Relaxed surfaces of VO2F (Pnma)

Miller indices refer to the conventional cell with roughly a = 13.8 Å, b = 3.6 Å, c = 4.0 Å. A slab's termination, or an adsorbate's site, needn't be the most stable one. Unless it was free, the lattice is the bulk crystal's, which may come from another functional.

A (301) slab (16 F, 32 O and 16 V atoms), relaxed in r2SCAN+rVV10:
64
Lattice="3.5545 0 0 0 17.81 0 0 0 27.9891" pbc="T T F"
O 2.666 11.056 7.395
F 2.666 4.841 7.46
F 2.666 13.664 7.519
V 2.666 12.208 8.441
O 0.889 0.746 8.853
O 0.889 3.57 8.939
V 2.666 4.153 9.041
O 0.889 12.298 9.05
V 0.889 1.834 9.963
O 2.666 2.448 10.024
O 2.666 5.343 10.07
O 2.666 11.28 10.233
O 2.666 14.24 10.278
F 2.666 8.042 10.506
F 2.666 16.831 10.461
V 0.889 11.428 10.809
V 2.666 15.365 11.375
F 0.889 0.972 11.466
F 0.889 9.9 11.621
O 0.889 3.758 11.851
O 0.889 6.587 11.936
O 0.889 12.553 11.904
V 2.666 7.178 12.001
O 0.889 15.434 11.959
V 0.889 4.868 12.96
O 2.666 5.451 13.022
O 2.666 8.275 13.124
O 2.666 14.362 13.115
O 2.666 17.26 13.197
F 2.666 2.056 13.39
F 2.666 11.004 13.531
V 0.889 14.426 13.7
V 2.666 0.579 14.289
F 0.889 4 14.458
F 0.889 12.949 14.6
O 0.889 15.554 14.792
O 0.889 0.642 14.874
O 0.889 6.729 14.865
O 0.889 9.553 14.967
V 2.666 10.137 15.029
V 0.889 7.827 15.988
O 2.666 17.381 16.03
O 2.666 2.451 16.085
O 2.666 8.418 16.053
O 2.666 11.247 16.138
F 2.666 5.104 16.368
F 2.666 14.032 16.523
V 0.889 17.449 16.614
V 2.666 3.577 17.18
F 0.889 6.963 17.483
F 0.889 15.983 17.528
O 0.889 0.765 17.711
O 0.889 3.725 17.756
O 0.889 9.662 17.919
O 0.889 12.557 17.965
V 2.666 13.171 18.026
O 2.666 2.707 18.939
V 0.889 10.851 18.948
O 2.666 11.435 19.05
O 2.666 14.259 19.136
V 0.889 2.797 19.548
F 0.889 1.34 20.47
F 0.889 10.164 20.529
O 0.889 3.949 20.594
